Relaxed surfaces of WNb6Ta9Cu16O48 (C2)

Miller indices refer to the conventional cell with roughly a = 13.5 Å, b = 17.1 Å, c = 11.7 Å, beta = 125.5°. A slab's termination, or an adsorbate's site, needn't be the most stable one. Unless it was free, the lattice is the bulk crystal's, which may come from another functional.

A (021) slab (32 Cu, 12 Nb, 96 O, 18 Ta and 2 W atoms, net moment 2 μB), relaxed in r2SCAN with the first 72 atoms held:
160
Lattice="12.8174 0 0 -0.0629 13.4934 0 0 0 26.8227" pbc="T T F"
O 12.58 3.449 11.4
O 6.113 10.19 11.388
O 12.571 10.192 11.358
O 6.176 3.466 11.47
O 2.26 4.925 11.776
O 8.655 4.931 11.791
Ta 0.243 5.134 11.835
Ta 6.619 5.184 11.791
O 2.225 11.665 11.756
O 8.619 11.662 11.768
Ta 0.163 11.906 11.76
Ta 6.598 11.874 11.822
Cu 0.457 1.921 12.022
Cu 0.455 8.677 12.009
Cu 6.814 8.67 12.023
Cu 6.865 1.928 12.063
O 4.864 5.949 12.125
O 11.286 5.953 12.101
Nb 3.145 6.705 12.131
Nb 9.578 6.672 12.105
O 4.84 12.7 12.08
O 11.214 12.676 12.093
Nb 3.115 13.386 12.132
Ta 9.504 13.418 12.152
Cu 2.886 3.297 12.437
Cu 2.858 10.044 12.433
Cu 9.247 10.033 12.443
Cu 9.291 3.308 12.454
O 1.084 0.294 12.576
O 7.509 0.302 12.599
O 1.085 7.058 12.592
O 7.465 7.056 12.598
O 3.616 1.67 12.982
O 10.034 1.68 13
O 3.605 8.423 12.984
O 9.98 8.41 12.997
O 0.355 11.65 13.823
O 6.752 11.658 13.847
O 0.401 4.925 13.852
O 6.841 4.957 13.878
O 2.874 13.022 14.227
O 9.277 13.031 14.244
O 2.924 6.292 14.258
O 9.311 6.277 14.256
Cu 1.123 3.289 14.396
Cu 7.543 3.303 14.418
Cu 1.117 10.036 14.368
Cu 7.477 10.022 14.387
O 5.545 0.64 14.744
O 11.955 0.638 14.738
Nb 0.874 6.683 14.721
W 7.277 6.661 14.662
O 11.955 7.414 14.743
Nb 0.777 13.386 14.663
Nb 7.194 13.408 14.72
Cu 3.549 4.666 14.815
Cu 9.959 4.663 14.835
O 5.554 7.381 14.801
Cu 3.527 11.403 14.785
Cu 9.885 11.405 14.821
Ta 3.77 1.452 14.993
Ta 10.194 1.459 15.014
O 1.747 1.652 15.049
Ta 10.195 8.149 15.022
Ta 3.819 8.174 15.034
O 8.095 8.367 15.021
O 8.163 1.666 15.075
O 1.746 8.421 15.061
O 4.247 3.137 15.434
O 4.254 9.888 15.407
O 10.554 9.867 15.436
O 10.669 3.143 15.459
O -0.045 11.482 7.205
O 6.362 4.649 7.272
O 6.279 11.4 7.451
O 12.685 4.619 7.557
Cu 0.466 2.917 7.702
Cu 6.99 3.018 7.739
O 2.177 6.001 7.73
Cu 6.897 9.715 7.691
Cu 0.547 9.812 7.723
O 8.606 12.746 7.762
O 1.12 1.188 7.861
Cu 2.777 4.301 7.931
O 8.677 5.917 7.886
O 11.26 7.042 7.94
O 7.554 8.006 7.918
O 4.902 0.31 7.991
Cu 9.362 4.239 7.979
O 4.839 6.908 7.975
Cu 9.227 11.051 7.952
O 2.251 12.645 8.043
O 7.592 1.332 8.12
O 10.033 2.587 8.112
O 1.149 8.107 8.102
O 3.578 9.33 8.129
Cu 2.934 10.978 8.089
O 11.29 0.1 8.206
O 3.364 2.651 8.203
Nb 6.623 6.191 8.16
Nb 0.181 6.257 8.241
O 9.837 9.405 8.213
W 0.222 12.949 8.165
Nb 6.603 12.995 8.23
Ta 3.177 0.875 8.511
Ta 9.576 0.88 8.522
Ta 3.117 7.615 8.471
Ta 9.517 7.637 8.47
O 6.659 5.895 10.017
O 0.219 12.649 9.993
O 0.262 5.984 10.079
O 6.651 12.686 10.061
O 3.071 0.688 10.391
O 9.483 0.689 10.418
O 3.078 7.391 10.363
O 9.453 7.408 10.362
O 0.914 5.922 16.447
O 7.261 5.927 16.417
O 0.888 12.649 16.405
O 7.293 12.651 16.443
O 3.737 0.618 16.744
O 10.142 0.624 16.757
O 3.669 7.422 16.813
O 10.09 7.366 16.769
Ta 0.808 5.64 18.336
Ta 7.197 5.636 18.279
Ta 0.81 12.386 18.293
Ta 7.215 12.388 18.335
O 6.854 3.868 18.49
O 0.422 10.635 18.533
Nb 3.783 0.3 18.586
Nb 10.196 0.305 18.602
O 0.472 3.875 18.551
Nb 10.117 7.031 18.619
Ta 3.707 7.065 18.639
O 6.853 10.63 18.566
Cu 1.104 2.234 18.801
Cu 7.502 2.239 18.773
O 2.778 5.24 18.838
O 9.18 5.216 18.779
O 5.455 6.264 18.802
O 11.884 6.256 18.84
Cu 1.047 8.998 18.804
Cu 7.454 8.979 18.809
O 2.767 11.959 18.763
O 9.181 11.971 18.809
O 5.476 13.017 18.843
O 11.892 13.029 18.818
O 1.761 0.559 18.983
O 8.165 0.57 18.989
O 1.687 7.317 18.999
O 8.091 7.297 18.977
Cu 3.44 3.544 19.095
Cu 9.834 3.528 19.077
Cu 3.41 10.272 19.108
Cu 9.806 10.268 19.111
O 4.083 1.882 19.388
O 10.493 1.878 19.421
O 4.042 8.62 19.513
O 10.412 8.597 19.458

A (110) slab (32 Cu, 12 Nb, 96 O, 18 Ta and 2 W atoms, net moment 2 μB), relaxed in r2SCAN with the first 88 atoms held:
160
Lattice="10.9097 0 0 4.2093 10.9265 0 0 0 34.0809" pbc="T T F"
Cu 10.503 5.466 12.024
Cu 2.898 0.034 12.052
O 4.404 3.819 12.072
O 11.964 9.301 12.05
O 3.926 1.378 12.746
O 11.493 6.839 12.727
Cu 5.39 5.179 12.795
Cu 12.97 10.653 12.76
O 6.346 2.047 13.308
O 2.995 7.521 13.288
Nb 10.368 8.609 13.294
O 9.71 1.124 13.355
Nb 2.793 3.127 13.351
O 6.331 6.564 13.417
O 2.335 4.854 13.866
O 9.896 10.317 13.86
Cu 7.287 3.496 14.026
O 8.988 7.57 14.044
Cu 3.942 8.958 14.006
O 1.427 2.103 14.087
Ta 5.116 1.106 14.623
Ta 12.675 6.587 14.604
O 5.012 10.348 14.64
O 8.35 4.894 14.655
Ta 10.753 1.199 14.827
O 4.147 2.893 14.81
Ta 7.442 6.726 14.829
O 11.709 8.367 14.782
O 3.527 0.211 15.342
O 11.077 5.694 15.34
Cu 12.781 9.756 15.427
Cu 5.223 4.281 15.453
O 10.178 2.929 15.582
O 6.805 8.394 15.597
O 6.15 1.182 16.101
Nb 9.729 4.658 16.077
O 2.803 6.664 16.079
Nb 6.372 10.145 16.118
O 9.527 0.263 16.152
O 6.198 5.703 16.193
O 1.035 0.943 16.696
Cu 7.086 2.59 16.689
O 8.575 6.428 16.699
Cu 3.749 8.062 16.676
Cu 2.052 2.306 17.381
O 8.088 3.964 17.373
Cu 9.573 7.804 17.386
O 4.757 9.414 17.384
O 3.006 3.714 17.945
O 10.498 4.657 17.918
W 7.026 5.699 17.932
O 7.181 10.101 17.917
Nb 10.358 0.218 17.99
O 10.521 9.207 17.966
O 9.892 1.968 18.507
O 6.491 7.392 18.526
Cu 3.909 0.626 18.626
Cu 11.446 6.098 18.626
O 5.591 4.765 18.69
O 13.164 10.159 18.711
O 4.98 2.026 19.244
Ta 9.265 3.649 19.213
Ta 5.94 9.089 19.239
O 12.523 7.495 19.251
O 0.784 0.014 19.429
Ta 4.05 3.873 19.412
O 8.303 5.523 19.363
Ta 11.567 9.279 19.436
Cu 1.863 1.414 20.03
O 7.671 2.841 19.977
Cu 9.378 6.906 20.035
O 4.337 8.274 20.008
O 6.8 0.074 20.19
O 3.409 5.553 20.183
Nb 6.294 1.787 20.697
O 2.786 2.874 20.74
O 10.277 3.849 20.692
Ta 2.942 7.272 20.735
O 7.014 9.237 20.686
O 10.33 8.341 20.763
O 5.189 3.566 21.297
Cu 11.242 5.225 21.298
O 12.749 9.01 21.318
Cu 7.938 10.657 21.27
O 4.718 1.103 21.974
Cu 6.196 4.918 22.007
O 12.271 6.569 21.992
Cu 13.735 10.37 22.042
O 10.693 1.037 7.886
O 7.208 6.591 7.856
Cu 8.48 7.864 8.342
Cu 0.934 2.386 8.41
O 2.065 3.761 8.805
O 9.656 9.204 8.793
O 9.654 4.876 8.996
O 8.577 2.394 9.071
O 6.247 10.281 9.145
W 9.519 0.846 9.21
O 4.797 4.888 9.19
Nb 6.22 6.138 9.29
O 12.392 10.486 9.334
Cu 10.623 6.323 9.5
Cu 3.01 0.823 9.603
O 5.569 7.708 9.901
O 4.153 2.26 10.03
O 11.717 7.749 10.006
Ta 3.249 4.065 10.131
Ta 10.805 9.562 10.142
Ta 8.672 3.976 10.27
Ta 5.217 9.537 10.484
O 10.703 0.265 10.586
O 7.534 5.622 10.597
O 3.408 8.668 10.701
O 6.874 3.138 10.796
O 2.731 5.827 10.849
O 6.009 0.357 10.873
Cu 0.902 1.758 10.995
Cu 8.642 7.109 10.965
Nb 13.09 7.523 11.441
Ta 5.526 2.08 11.48
O 1.998 3.182 11.525
O 9.55 8.649 11.494
O 9.723 3.821 11.738
O 6.075 9.468 12.072
O 7.16 6.467 21.94
O 10.397 1.052 22.029
O 7.134 1.761 22.51
O 3.786 7.207 22.528
Nb 3.574 2.885 22.569
Nb 11.151 8.357 22.621
Cu 8.105 3.265 23.008
Cu 4.74 8.732 23.008
O 3.046 4.58 23.213
O 10.624 10.056 23.218
O 2.341 1.738 23.328
O 5.826 10.227 23.323
O 9.208 4.745 23.352
O 9.93 7.194 23.375
Ta 0.463 0.97 23.548
Ta 8.051 6.426 23.512
Ta 5.909 0.926 23.923
Ta 2.558 6.351 23.938
O 4.995 2.724 23.991
O 12.564 8.175 24.019
O 7.795 8.262 24.1
O 11.162 2.776 24.242
Cu 6.088 4.188 24.443
Cu 13.669 9.624 24.485
Nb 10.473 4.371 24.75
Nb 7.125 9.837 24.688
O 4.366 0.11 24.867
O 10.417 0.191 24.917
O 11.927 5.573 24.908
O 7.041 5.69 24.866
O 7.088 1.295 25.239
O 3.753 6.717 25.239
Cu 8.219 2.664 25.685
Cu 4.905 8.078 25.659
O 6.137 9.388 26.122
O 9.439 3.979 26.169
